Relaxed surfaces of PdPtP4 (P21/c)

Miller indices refer to the conventional cell with roughly a = 5.7 Å, b = 5.7 Å, c = 5.7 Å, beta = 90.1°. A slab's termination, or an adsorbate's site, needn't be the most stable one. Unless it was free, the lattice is the bulk crystal's, which may come from another functional.

A (100) slab (16 P, 4 Pd and 4 Pt atoms), relaxed in r2SCAN+rVV10 with the first 12 atoms held:
24
Lattice="5.7189 0 0 0 5.7181 0 0 0 24.1164" pbc="T T F"
P 2.221 3.488 10.006
P 5.08 5.089 10.006
Pt 2.852 0 10.631
Pt 5.711 2.859 10.631
P 0.624 0.629 11.257
P 3.483 2.23 11.257
P 0.615 3.488 12.86
P 3.475 5.089 12.86
Pd 5.709 0 13.491
Pd 2.849 2.859 13.491
P 2.224 0.629 14.123
P 5.084 2.23 14.123
P 0.865 3.534 7.212
P 3.725 5.044 7.212
Pd 2.988 2.884 7.896
Pd 0.129 5.693 7.896
P 2.383 0.61 8.342
P 5.242 2.249 8.342
P 2.333 3.485 15.809
P 5.192 5.092 15.809
Pt 2.95 0.038 16.214
Pt 0.091 2.821 16.214
P 0.828 0.678 16.915
P 3.688 2.181 16.915

A (001) slab (16 P, 4 Pd and 4 Pt atoms), relaxed in r2SCAN+rVV10:
24
Lattice="5.7195 0 0 0 5.7181 0 0 0 24.122" pbc="T T F"
P 2.175 0.773 7.186
P 0.663 3.633 7.244
Pd 0.014 0.038 7.89
Pt 2.804 2.892 7.92
P 5.071 2.281 8.326
P 3.453 5.146 8.329
P 2.223 2.15 10.014
P 0.626 5.003 10.005
Pd 5.693 2.779 10.632
Pt 2.867 5.647 10.629
P 5.082 0.55 11.221
P 3.476 3.416 11.243
P 2.226 0.557 12.879
P 0.62 3.409 12.901
Pt 2.835 2.788 13.493
Pd 0.009 5.638 13.49
P 5.076 2.144 14.117
P 3.479 5.01 14.108
P 2.249 2.287 15.793
P 0.631 5.14 15.796
Pt 2.898 0.033 16.202
Pd 5.688 2.897 16.232
P 5.039 0.773 16.878
P 3.527 3.633 16.937

A (010) slab (16 P, 4 Pd and 4 Pt atoms), relaxed in r2SCAN+rVV10:
24
Lattice="5.7195 0 0 0.005 5.7189 0 0 0 24.1159" pbc="T T F"
P 0.783 3.536 7.203
P 3.636 5.048 7.215
Pt 2.901 2.908 7.922
Pd 0.042 5.697 7.88
P 2.291 0.633 8.336
P 5.146 2.251 8.313
P 2.154 3.486 10.019
P 5.004 5.085 9.991
Pt 2.781 0.007 10.629
Pd 5.645 2.833 10.626
P 0.55 0.612 11.22
P 3.414 2.218 11.239
P 0.553 3.471 12.895
P 3.416 5.078 12.877
Pt 2.783 2.867 13.487
Pd 5.648 5.693 13.49
P 2.152 0.627 14.097
P 5.001 2.225 14.125
P 2.293 3.493 15.78
P 5.148 5.11 15.802
Pt 2.899 0.049 16.194
Pd 0.039 2.838 16.235
P 0.781 0.677 16.913
P 3.633 2.188 16.901

A (10-1) slab (24 P, 6 Pd and 6 Pt atoms), relaxed in r2SCAN+rVV10:
36
Lattice="5.7181 0 0 0 8.0847 0 0 0 26.1721" pbc="T T F"
P 2.285 4.973 7.141
P 3.547 0.73 7.868
Pd 0.101 4.257 8.144
P 2.169 7.067 8.119
Pt 5.694 8.017 8.212
P 3.486 4.15 8.812
P 0.648 2.051 8.979
Pd 2.841 2.001 9.933
P 0.623 5.208 10.146
P 5.039 6.921 10.065
Pt 2.844 6.068 10.164
P 5.097 2.041 10.817
P 2.223 0.039 11.184
Pd 5.714 0.035 12.044
P 2.223 3.131 12.047
Pt 5.7 4.025 12.076
P 3.475 4.898 12.117
P 3.482 0.023 12.958
P 0.623 6.043 13.214
P 0.616 1.168 14.055
Pt 2.841 2.04 14.096
P 5.082 2.935 14.125
Pd 2.855 6.031 14.128
P 5.082 6.027 14.988
P 2.238 4.025 15.355
P 3.482 0.858 16.026
Pt 5.703 8.083 16.008
P 2.18 7.229 16.107
Pd 5.7 4.064 16.239
P 3.507 4.015 17.193
P 0.627 1.915 17.36
Pd 2.96 1.809 18.028
Pt 2.835 6.133 17.96
P 5.028 7.083 18.053
P 0.688 5.335 18.304
P 5.144 1.092 19.031
